Relaxed structures from a DFT study of the reaction MoO2Br2* → MoO2Br* + Br* on Mo(110) precovered with 7.1 NH per nm²

They can include metastable forms and reference structures, such as a clean host or a free molecule. Learned potentials proposed many of the starting structures, and made any amorphous part.

A slab (H8Mo64N8), relaxed in rev-vdW-DF2 with the first 32 atoms held:
80
Lattice="10.9074 0 0 -3.6358 10.2836 0 0 0 22.5" pbc="T T F"
Mo 0 0 6
Mo 2.727 0 6
Mo 5.454 0 6
Mo 8.181 0 6
Mo -0.909 2.571 6
Mo 1.818 2.571 6
Mo 4.545 2.571 6
Mo 7.272 2.571 6
Mo -1.818 5.142 6
Mo 0.909 5.142 6
Mo 3.636 5.142 6
Mo 6.363 5.142 6
Mo -2.727 7.713 6
Mo 0 7.713 6
Mo 2.727 7.713 6
Mo 5.454 7.713 6
Mo 0.909 1.285 8.226
Mo 3.636 1.285 8.226
Mo 6.363 1.285 8.226
Mo 9.089 1.285 8.226
Mo 0 3.856 8.226
Mo 2.727 3.856 8.226
Mo 5.454 3.856 8.226
Mo 8.181 3.856 8.226
Mo -0.909 6.427 8.226
Mo 1.818 6.427 8.226
Mo 4.545 6.427 8.226
Mo 7.272 6.427 8.226
Mo -1.818 8.998 8.226
Mo 0.909 8.998 8.226
Mo 3.636 8.998 8.226
Mo 6.363 8.998 8.226
Mo 2.748 0.045 10.418
Mo 5.447 0.016 10.439
Mo 9.968 2.581 10.444
Mo 0.008 7.747 10.441
Mo 4.543 10.222 10.429
Mo 0.001 0.001 10.473
Mo 7.288 2.527 10.461
Mo 1.787 2.622 10.476
Mo 4.562 2.565 10.524
Mo -1.815 5.137 10.457
Mo 6.408 5.081 10.453
Mo 0.877 5.205 10.476
Mo 3.638 5.15 10.481
Mo -2.715 7.699 10.467
Mo 2.71 7.729 10.454
Mo 5.489 7.651 10.463
Mo 9.087 0.965 12.64
Mo 0.811 1.459 12.595
Mo 4.574 6.369 12.578
Mo 6.455 8.815 12.636
Mo 3.721 8.85 12.557
Mo -1.799 9.362 12.611
Mo 6.464 1.124 12.731
Mo 8.205 3.519 12.715
Mo 2.665 3.901 12.671
Mo -0.093 4.168 12.726
Mo 7.355 6.154 12.69
Mo -0.973 6.818 12.705
Mo 3.619 1.351 12.756
Mo 5.425 3.814 12.752
Mo 1.792 6.461 12.77
Mo 0.948 9.073 12.755
N -0.852 2.446 13.741
N -2.766 7.85 13.715
N 9.067 5.173 13.752
N 4.992 0.356 14.016
N 6.746 2.792 14
N 3.935 3.012 13.983
N 1.421 4.818 14.025
N 0.513 7.506 14.037
H -2.739 7.853 14.745
H 10.045 2.411 14.77
H 9.051 5.195 14.783
H 5.038 0.41 15.041
H 6.685 2.707 15.023
H 4 2.975 15.007
H 1.458 4.84 15.051
H 0.465 7.488 15.063
